Relaxed surfaces of TbFe4Al8 (I4/mmm)

Miller indices refer to the conventional cell with roughly a = 8.7 Å, c = 5.0 Å. A slab's termination, or an adsorbate's site, needn't be the most stable one. Unless it was free, the lattice is the bulk crystal's, which may come from another functional.

A (111) slab with N added as an adsorbate (80 Al, 40 Fe, 1 N and 10 Tb atoms, net moment 66.6 μB), relaxed in RPBE with the first 69 atoms held:
131
Lattice="10.1409 0 0 5.0521 19.6426 0 0 0 25.1906" pbc="T T F"
Tb 15.173 19.632 6.486
Al 10.33 5.239 7.129
Al 7.671 8.732 7.13
Al 12.888 15.099 7.127
Al 10.196 18.517 7.127
Al 6.321 3.118 7.249
Al 4.534 5.383 7.249
Al 8.856 12.869 7.251
Al 7.113 15.155 7.251
Al 2.948 0.541 7.431
Al 1.26 2.72 7.436
Al 5.483 10.359 7.45
Al 3.78 12.554 7.444
Fe 12.715 17.722 7.443
Fe 8.878 2.965 7.479
Fe 5.173 7.827 7.53
Fe 10.078 7.813 7.478
Fe 11.387 12.885 7.524
Fe 7.613 17.673 7.475
Fe 3.805 2.961 7.592
Fe 6.317 12.751 7.598
Al 7.514 0.649 7.737
Al 2.473 7.298 7.658
Al 10.213 10.397 7.653
Al 5.027 16.94 7.733
Tb 7.571 5.889 8.239
Tb 10.107 15.684 8.248
Al 5.116 1.254 8.998
Al 2.482 4.659 9.003
Al 7.664 11.07 9.027
Al 5.023 14.471 9.021
Al 3.784 9.055 9.217
Al 12.235 11.231 9.213
Al 6.3 18.873 9.247
Al 9.709 1.399 9.251
Fe 5.026 3.916 9.402
Fe 10.107 3.908 9.384
Fe 6.322 8.824 9.406
Fe 11.37 8.812 9.379
Fe 7.561 13.707 9.4
Fe 12.639 13.753 9.394
Fe 8.834 18.626 9.372
Fe 13.918 18.656 9.388
Al 10.53 6.428 9.53
Al 8.856 8.597 9.536
Al 13.056 16.271 9.532
Al 11.388 18.412 9.525
Al 7.565 3.24 9.729
Al 7.543 16.332 9.731
Al 5.03 6.527 9.758
Al 10.091 13.064 9.758
Tb 2.518 1.952 10.322
Tb 5.041 11.771 10.331
Al 7.595 0.712 10.989
Al 2.578 7.185 10.986
Al 10.129 10.533 10.991
Al 5.111 16.999 10.994
Al 8.855 5.123 11.225
Al 7.177 7.296 11.24
Al 11.377 14.965 11.226
Al 9.703 17.115 11.211
Fe 6.324 4.904 11.345
Fe 11.395 4.904 11.345
Fe 12.662 9.82 11.313
Fe 8.85 14.725 11.345
Fe 13.921 14.725 11.345
Fe 10.095 19.636 11.332
Fe 7.605 9.814 11.359
Fe 15.179 19.63 11.377
Al 5.467 2.514 11.454
Al 3.791 4.692 11.475
Al 8.002 12.338 11.476
Al 6.323 14.486 11.464
Al 10.062 2.618 11.7
Al 5.061 9.097 11.703
Al 12.59 12.446 11.702
Al 7.571 18.915 11.695
Tb 10.138 7.848 12.386
Tb 12.66 17.68 12.356
Al 7.616 3.281 12.935
Al 7.609 16.387 12.932
Al 5.085 6.562 12.963
Al 10.159 13.117 12.961
Al 2.12 3.351 13.127
Al 3.794 1.202 13.152
Al 6.322 11.056 13.151
Al 4.644 13.186 13.157
Fe 1.276 0.984 13.304
Fe 6.324 0.984 13.284
Fe 7.624 5.886 13.281
Fe 3.786 10.792 13.306
Fe 8.875 10.829 13.305
Fe 5.06 15.702 13.293
Fe 10.14 15.742 13.289
Fe 2.522 5.891 13.374
Al 2.954 8.4 13.399
Al 8.859 0.748 13.469
Al 11.405 10.56 13.469
Al 5.458 18.217 13.477
Al 10.149 5.121 13.692
Al 7.536 8.565 13.673
Al 12.678 14.981 13.67
Al 10.04 18.377 13.664
Tb 7.597 13.77 14.446
Tb 5.07 3.92 14.456
Al 5.157 9.212 14.919
Al 10.162 2.479 15.039
Al 12.683 12.482 14.962
Al 7.484 19.033 15.032
Fe 8.827 6.866 15.091
Fe 11.383 16.7 15.093
Fe 2.56 1.958 15.206
Fe 7.474 1.983 15.161
Fe 5.022 11.763 15.228
Fe 10.071 11.797 15.213
Fe 6.314 16.567 15.164
Al 13.919 16.895 15.248
Al 12.22 19.092 15.241
Fe 3.782 6.923 15.307
Al 11.303 7.052 15.312
Al 9.67 9.288 15.259
Al 8.106 4.432 15.446
Al 6.345 6.721 15.421
Al 10.601 14.294 15.444
Al 8.847 16.578 15.44
Al 2.239 4.443 15.525
Al 4.976 1.072 15.559
Al 7.506 10.949 15.558
Al 4.818 14.358 15.562
Tb 2.55 9.749 16.345
N 2.559 7.601 16.468

A (111) slab with N added as an adsorbate (80 Al, 40 Fe, 1 N and 10 Tb atoms, net moment 65.7 μB), relaxed in RPBE with the first 69 atoms held:
131
Lattice="10.1409 0 0 5.0521 19.6426 0 0 0 25.1906" pbc="T T F"
Tb 15.173 19.632 6.486
Al 10.33 5.239 7.129
Al 7.671 8.732 7.13
Al 12.888 15.099 7.127
Al 10.196 18.517 7.127
Al 6.321 3.118 7.249
Al 4.534 5.383 7.249
Al 8.856 12.869 7.251
Al 7.113 15.155 7.251
Al 2.948 0.541 7.431
Al 1.26 2.72 7.436
Al 5.483 10.359 7.45
Al 3.78 12.554 7.444
Fe 12.715 17.722 7.443
Fe 8.878 2.965 7.479
Fe 5.173 7.827 7.53
Fe 10.078 7.813 7.478
Fe 11.387 12.885 7.524
Fe 7.613 17.673 7.475
Fe 3.805 2.961 7.592
Fe 6.317 12.751 7.598
Al 7.514 0.649 7.737
Al 2.473 7.298 7.658
Al 10.213 10.397 7.653
Al 5.027 16.94 7.733
Tb 7.571 5.889 8.239
Tb 10.107 15.684 8.248
Al 5.116 1.254 8.998
Al 2.482 4.659 9.003
Al 7.664 11.07 9.027
Al 5.023 14.471 9.021
Al 3.784 9.055 9.217
Al 12.235 11.231 9.213
Al 6.3 18.873 9.247
Al 9.709 1.399 9.251
Fe 5.026 3.916 9.402
Fe 10.107 3.908 9.384
Fe 6.322 8.824 9.406
Fe 11.37 8.812 9.379
Fe 7.561 13.707 9.4
Fe 12.639 13.753 9.394
Fe 8.834 18.626 9.372
Fe 13.918 18.656 9.388
Al 10.53 6.428 9.53
Al 8.856 8.597 9.536
Al 13.056 16.271 9.532
Al 11.388 18.412 9.525
Al 7.565 3.24 9.729
Al 7.543 16.332 9.731
Al 5.03 6.527 9.758
Al 10.091 13.064 9.758
Tb 2.518 1.952 10.322
Tb 5.041 11.771 10.331
Al 7.595 0.712 10.989
Al 2.578 7.185 10.986
Al 10.129 10.533 10.991
Al 5.111 16.999 10.994
Al 8.855 5.123 11.225
Al 7.177 7.296 11.24
Al 11.377 14.965 11.226
Al 9.703 17.115 11.211
Fe 6.324 4.904 11.345
Fe 11.395 4.904 11.345
Fe 12.662 9.82 11.313
Fe 8.85 14.725 11.345
Fe 13.921 14.725 11.345
Fe 10.095 19.636 11.332
Fe 7.605 9.814 11.359
Fe 15.179 19.63 11.377
Al 5.468 2.51 11.456
Al 3.795 4.683 11.462
Al 7.996 12.333 11.479
Al 6.323 14.484 11.465
Al 10.07 2.623 11.709
Al 5.054 9.095 11.698
Al 12.591 12.45 11.697
Al 7.567 18.917 11.707
Tb 10.13 7.856 12.367
Tb 12.653 17.69 12.388
Al 7.636 3.275 12.919
Al 7.606 16.387 12.935
Al 5.085 6.571 12.955
Al 10.155 13.107 12.952
Al 2.131 3.373 13.149
Al 3.798 1.2 13.179
Al 6.312 11.033 13.166
Al 4.647 13.175 13.16
Fe 1.262 0.988 13.319
Fe 6.33 0.986 13.294
Fe 2.546 5.894 13.306
Fe 7.622 5.89 13.28
Fe 3.784 10.789 13.299
Fe 8.866 10.817 13.318
Fe 5.062 15.695 13.3
Fe 10.13 15.729 13.284
Al 2.94 8.405 13.439
Al 11.402 10.571 13.442
Al 8.846 0.759 13.459
Al 5.448 18.215 13.486
Al 10.177 5.148 13.666
Al 7.533 8.547 13.694
Al 12.677 14.965 13.659
Al 10.001 18.36 13.661
Tb 5.094 3.912 14.403
Tb 7.595 13.759 14.438
Al 10.181 2.54 14.984
Al 5.135 9.149 14.955
Al 12.676 12.501 14.955
Al 7.463 19.04 15.036
Fe 8.851 6.841 15.098
Fe 11.382 16.647 15.081
Fe 2.554 1.992 15.213
Fe 3.778 6.834 15.208
Al 11.397 7.083 15.247
Fe 4.987 11.716 15.247
Fe 10.088 11.766 15.214
Fe 6.301 16.552 15.178
Fe 7.442 1.97 15.256
Al 9.705 9.26 15.258
Al 13.91 16.857 15.263
Al 12.116 19.008 15.297
Al 8.146 4.432 15.395
Al 6.329 6.675 15.433
Al 10.582 14.271 15.434
Al 8.839 16.568 15.436
Al 2.355 4.565 15.555
Al 7.504 10.925 15.563
Al 4.817 14.33 15.574
Al 4.822 1.08 15.726
Tb 2.532 9.813 16.203
N 6.578 0.86 16.369

A (111) slab with N added as an adsorbate (80 Al, 40 Fe, 1 N and 10 Tb atoms, net moment 65.2 μB), relaxed in RPBE with the first 69 atoms held:
131
Lattice="10.1409 0 0 5.0521 19.6426 0 0 0 25.1906" pbc="T T F"
Tb 15.173 19.632 6.486
Al 10.33 5.239 7.129
Al 7.671 8.732 7.13
Al 12.888 15.099 7.127
Al 10.196 18.517 7.127
Al 6.321 3.118 7.249
Al 4.534 5.383 7.249
Al 8.856 12.869 7.251
Al 7.113 15.155 7.251
Al 2.948 0.541 7.431
Al 1.26 2.72 7.436
Al 5.483 10.359 7.45
Al 3.78 12.554 7.444
Fe 12.715 17.722 7.443
Fe 8.878 2.965 7.479
Fe 5.173 7.827 7.53
Fe 10.078 7.813 7.478
Fe 11.387 12.885 7.524
Fe 7.613 17.673 7.475
Fe 3.805 2.961 7.592
Fe 6.317 12.751 7.598
Al 7.514 0.649 7.737
Al 2.473 7.298 7.658
Al 10.213 10.397 7.653
Al 5.027 16.94 7.733
Tb 7.571 5.889 8.239
Tb 10.107 15.684 8.248
Al 5.116 1.254 8.998
Al 2.482 4.659 9.003
Al 7.664 11.07 9.027
Al 5.023 14.471 9.021
Al 3.784 9.055 9.217
Al 12.235 11.231 9.213
Al 6.3 18.873 9.247
Al 9.709 1.399 9.251
Fe 5.026 3.916 9.402
Fe 10.107 3.908 9.384
Fe 6.322 8.824 9.406
Fe 11.37 8.812 9.379
Fe 7.561 13.707 9.4
Fe 12.639 13.753 9.394
Fe 8.834 18.626 9.372
Fe 13.918 18.656 9.388
Al 10.53 6.428 9.53
Al 8.856 8.597 9.536
Al 13.056 16.271 9.532
Al 11.388 18.412 9.525
Al 7.565 3.24 9.729
Al 7.543 16.332 9.731
Al 5.03 6.527 9.758
Al 10.091 13.064 9.758
Tb 2.518 1.952 10.322
Tb 5.041 11.771 10.331
Al 7.595 0.712 10.989
Al 2.578 7.185 10.986
Al 10.129 10.533 10.991
Al 5.111 16.999 10.994
Al 8.855 5.123 11.225
Al 7.177 7.296 11.24
Al 11.377 14.965 11.226
Al 9.703 17.115 11.211
Fe 6.324 4.904 11.345
Fe 11.395 4.904 11.345
Fe 12.662 9.82 11.313
Fe 8.85 14.725 11.345
Fe 13.921 14.725 11.345
Fe 10.095 19.636 11.332
Fe 7.605 9.814 11.359
Fe 15.179 19.63 11.377
Al 5.469 2.509 11.445
Al 3.791 4.681 11.468
Al 7.996 12.334 11.479
Al 6.323 14.485 11.464
Al 10.079 2.627 11.713
Al 5.05 9.091 11.702
Al 12.59 12.45 11.695
Al 7.574 18.916 11.695
Tb 10.125 7.864 12.36
Tb 12.667 17.683 12.36
Al 7.62 3.275 12.914
Al 7.613 16.387 12.931
Al 5.072 6.579 12.952
Al 10.157 13.118 12.957
Al 3.802 1.203 13.129
Al 2.131 3.37 13.168
Al 6.309 11.037 13.165
Al 4.646 13.178 13.158
Fe 1.293 1.001 13.317
Fe 6.341 0.977 13.273
Fe 2.523 5.864 13.335
Fe 7.607 5.891 13.282
Fe 3.78 10.791 13.302
Fe 8.863 10.827 13.318
Fe 5.068 15.697 13.296
Fe 10.143 15.743 13.29
Al 2.935 8.401 13.443
Al 11.398 10.572 13.444
Al 8.884 0.767 13.492
Al 5.467 18.224 13.482
Al 10.139 5.159 13.672
Al 7.523 8.554 13.692
Al 12.682 14.98 13.664
Al 10.048 18.373 13.656
Tb 5.081 3.919 14.389
Tb 7.597 13.769 14.443
Al 12.672 12.513 14.948
Al 5.125 9.151 14.953
Al 7.517 19.026 15.017
Fe 8.829 6.851 15.088
Fe 11.394 16.698 15.09
Fe 2.568 1.932 15.232
Fe 7.457 1.99 15.159
Al 10.094 2.5 15.162
Fe 3.751 6.824 15.229
Al 11.36 7.148 15.236
Fe 4.98 11.725 15.247
Fe 10.087 11.785 15.211
Fe 6.321 16.564 15.164
Al 13.927 16.89 15.243
Al 12.238 19.094 15.245
Al 9.687 9.28 15.26
Al 8.061 4.443 15.427
Al 6.307 6.682 15.437
Al 10.593 14.296 15.437
Al 8.855 16.573 15.438
Al 4.997 1.065 15.521
Al 2.329 4.719 15.622
Al 7.493 10.939 15.565
Al 4.816 14.349 15.566
N 1.515 3.091 16.099
Tb 2.532 9.836 16.203

A (111) slab with O added as an adsorbate (80 Al, 40 Fe, 1 O and 10 Tb atoms, net moment 66.7 μB), relaxed in RPBE with the first 69 atoms held:
131
Lattice="10.1409 0 0 5.0521 19.6426 0 0 0 25.1906" pbc="T T F"
Tb 15.173 19.632 6.486
Al 10.33 5.239 7.129
Al 7.671 8.732 7.13
Al 12.888 15.099 7.127
Al 10.196 18.517 7.127
Al 6.321 3.118 7.249
Al 4.534 5.383 7.249
Al 8.856 12.869 7.251
Al 7.113 15.155 7.251
Al 2.948 0.541 7.431
Al 1.26 2.72 7.436
Al 5.483 10.359 7.45
Al 3.78 12.554 7.444
Fe 12.715 17.722 7.443
Fe 8.878 2.965 7.479
Fe 5.173 7.827 7.53
Fe 10.078 7.813 7.478
Fe 11.387 12.885 7.524
Fe 7.613 17.673 7.475
Fe 3.805 2.961 7.592
Fe 6.317 12.751 7.598
Al 7.514 0.649 7.737
Al 2.473 7.298 7.658
Al 10.213 10.397 7.653
Al 5.027 16.94 7.733
Tb 7.571 5.889 8.239
Tb 10.107 15.684 8.248
Al 5.116 1.254 8.998
Al 2.482 4.659 9.003
Al 7.664 11.07 9.027
Al 5.023 14.471 9.021
Al 3.784 9.055 9.217
Al 12.235 11.231 9.213
Al 6.3 18.873 9.247
Al 9.709 1.399 9.251
Fe 5.026 3.916 9.402
Fe 10.107 3.908 9.384
Fe 6.322 8.824 9.406
Fe 11.37 8.812 9.379
Fe 7.561 13.707 9.4
Fe 12.639 13.753 9.394
Fe 8.834 18.626 9.372
Fe 13.918 18.656 9.388
Al 10.53 6.428 9.53
Al 8.856 8.597 9.536
Al 13.056 16.271 9.532
Al 11.388 18.412 9.525
Al 7.565 3.24 9.729
Al 7.543 16.332 9.731
Al 5.03 6.527 9.758
Al 10.091 13.064 9.758
Tb 2.518 1.952 10.322
Tb 5.041 11.771 10.331
Al 7.595 0.712 10.989
Al 2.578 7.185 10.986
Al 10.129 10.533 10.991
Al 5.111 16.999 10.994
Al 8.855 5.123 11.225
Al 7.177 7.296 11.24
Al 11.377 14.965 11.226
Al 9.703 17.115 11.211
Fe 6.324 4.904 11.345
Fe 11.395 4.904 11.345
Fe 12.662 9.82 11.313
Fe 8.85 14.725 11.345
Fe 13.921 14.725 11.345
Fe 10.095 19.636 11.332
Fe 7.605 9.814 11.359
Fe 15.179 19.63 11.377
Al 5.471 2.511 11.451
Al 3.794 4.685 11.466
Al 8.012 12.329 11.49
Al 6.328 14.481 11.465
Al 10.072 2.622 11.705
Al 5.045 9.089 11.699
Al 12.588 12.457 11.69
Al 7.573 18.919 11.697
Tb 10.126 7.864 12.397
Tb 12.662 17.687 12.353
Al 7.617 3.277 12.93
Al 7.614 16.383 12.932
Al 5.08 6.568 12.967
Al 10.162 13.113 12.985
Al 6.293 11.047 13.129
Al 4.648 13.19 13.15
Al 3.795 1.209 13.156
Al 2.121 3.376 13.161
Fe 1.282 0.993 13.308
Fe 6.328 0.983 13.281
Fe 2.542 5.895 13.306
Fe 7.611 5.887 13.282
Fe 3.776 10.799 13.286
Fe 5.067 15.705 13.289
Fe 10.143 15.741 13.29
Al 11.393 10.595 13.396
Fe 8.86 10.799 13.392
Al 8.868 0.753 13.473
Al 2.916 8.411 13.455
Al 5.468 18.221 13.476
Al 10.162 5.134 13.674
Al 7.495 8.536 13.691
Al 12.686 14.997 13.66
Al 10.041 18.38 13.662
Tb 5.081 3.924 14.458
Tb 7.598 13.764 14.451
Al 5.085 9.167 14.929
Al 12.706 12.527 14.932
Al 10.18 2.501 15.035
Al 7.487 19.052 15.04
Fe 8.849 6.822 15.09
Fe 11.391 16.711 15.091
Fe 2.575 1.99 15.211
Fe 7.48 1.978 15.16
Fe 3.768 6.835 15.223
Fe 4.985 11.754 15.22
Fe 6.321 16.567 15.163
Al 13.927 16.902 15.245
Al 12.226 19.097 15.24
Al 11.381 7.039 15.256
Al 9.607 9.192 15.33
Fe 10.156 11.799 15.305
Al 8.116 4.416 15.436
Al 10.623 14.324 15.44
Al 8.851 16.582 15.437
Al 6.332 6.704 15.456
Al 7.36 10.901 15.524
Al 4.983 1.079 15.56
Al 2.318 4.55 15.567
Al 4.822 14.363 15.558
Tb 12.586 9.868 16.294
O 10.5 10.219 16.554

A (111) slab (80 Al, 40 Fe and 10 Tb atoms, net moment 66.4 μB), relaxed in RPBE with the first 69 atoms held:
130
Lattice="10.1409 0 0 5.0521 19.6426 0 0 0 25.1906" pbc="T T F"
Tb 15.173 19.632 6.486
Al 10.33 5.239 7.129
Al 7.671 8.732 7.13
Al 12.888 15.099 7.127
Al 10.196 18.517 7.127
Al 6.321 3.118 7.249
Al 4.534 5.383 7.249
Al 8.856 12.869 7.251
Al 7.113 15.155 7.251
Al 2.948 0.541 7.431
Al 1.26 2.72 7.436
Al 5.483 10.359 7.45
Al 3.78 12.554 7.444
Fe 12.715 17.722 7.443
Fe 8.878 2.965 7.479
Fe 5.173 7.827 7.53
Fe 10.078 7.813 7.478
Fe 11.387 12.885 7.524
Fe 7.613 17.673 7.475
Fe 3.805 2.961 7.592
Fe 6.317 12.751 7.598
Al 7.514 0.649 7.737
Al 2.473 7.298 7.658
Al 10.213 10.397 7.653
Al 5.027 16.94 7.733
Tb 7.571 5.889 8.239
Tb 10.107 15.684 8.248
Al 5.116 1.254 8.998
Al 2.482 4.659 9.003
Al 7.664 11.07 9.027
Al 5.023 14.471 9.021
Al 3.784 9.055 9.217
Al 12.235 11.231 9.213
Al 6.3 18.873 9.247
Al 9.709 1.399 9.251
Fe 5.026 3.916 9.402
Fe 10.107 3.908 9.384
Fe 6.322 8.824 9.406
Fe 11.37 8.812 9.379
Fe 7.561 13.707 9.4
Fe 12.639 13.753 9.394
Fe 8.834 18.626 9.372
Fe 13.918 18.656 9.388
Al 10.53 6.428 9.53
Al 8.856 8.597 9.536
Al 13.056 16.271 9.532
Al 11.388 18.412 9.525
Al 7.565 3.24 9.729
Al 7.543 16.332 9.731
Al 5.03 6.527 9.758
Al 10.091 13.064 9.758
Tb 2.518 1.952 10.322
Tb 5.041 11.771 10.331
Al 7.595 0.712 10.989
Al 2.578 7.185 10.986
Al 10.129 10.533 10.991
Al 5.111 16.999 10.994
Al 8.855 5.123 11.225
Al 7.177 7.296 11.24
Al 11.377 14.965 11.226
Al 9.703 17.115 11.211
Fe 6.324 4.904 11.345
Fe 11.395 4.904 11.345
Fe 12.662 9.82 11.313
Fe 8.85 14.725 11.345
Fe 13.921 14.725 11.345
Fe 10.095 19.636 11.332
Fe 7.605 9.814 11.359
Fe 15.179 19.63 11.377
Al 5.471 2.511 11.452
Al 3.794 4.684 11.466
Al 8 12.334 11.48
Al 6.323 14.485 11.465
Al 10.072 2.622 11.705
Al 5.054 9.096 11.7
Al 12.591 12.45 11.695
Al 7.573 18.918 11.699
Tb 10.129 7.854 12.366
Tb 12.66 17.68 12.358
Al 7.618 3.279 12.933
Al 7.61 16.383 12.934
Al 5.084 6.565 12.963
Al 10.158 13.118 12.96
Al 3.793 1.21 13.156
Al 2.119 3.379 13.161
Al 6.313 11.039 13.164
Al 4.644 13.179 13.16
Fe 1.279 0.994 13.311
Fe 6.328 0.982 13.284
Fe 2.542 5.898 13.307
Fe 7.622 5.891 13.289
Fe 3.785 10.793 13.298
Fe 8.867 10.825 13.319
Fe 5.063 15.696 13.297
Fe 10.14 15.742 13.29
Al 2.939 8.407 13.44
Al 11.402 10.577 13.443
Al 8.865 0.751 13.474
Al 5.465 18.219 13.479
Al 10.168 5.148 13.686
Al 7.533 8.552 13.691
Al 12.679 14.981 13.669
Al 10.038 18.379 13.665
Tb 7.596 13.762 14.446
Tb 5.077 3.919 14.453
Al 10.177 2.509 15.031
Al 5.133 9.159 14.952
Al 12.675 12.509 14.955
Al 7.489 19.052 15.036
Fe 8.844 6.847 15.099
Fe 11.385 16.698 15.094
Fe 2.571 1.995 15.213
Fe 7.479 1.98 15.161
Fe 3.772 6.843 15.212
Fe 4.988 11.728 15.247
Fe 10.095 11.777 15.212
Fe 6.315 16.565 15.167
Al 13.922 16.896 15.247
Al 12.22 19.092 15.241
Al 11.389 7.086 15.253
Al 9.703 9.269 15.255
Al 8.116 4.425 15.44
Al 6.328 6.689 15.441
Al 10.591 14.294 15.439
Al 8.846 16.579 15.44
Al 4.979 1.076 15.561
Al 2.318 4.568 15.562
Al 7.501 10.924 15.562
Al 4.815 14.351 15.565
Tb 2.524 9.818 16.205
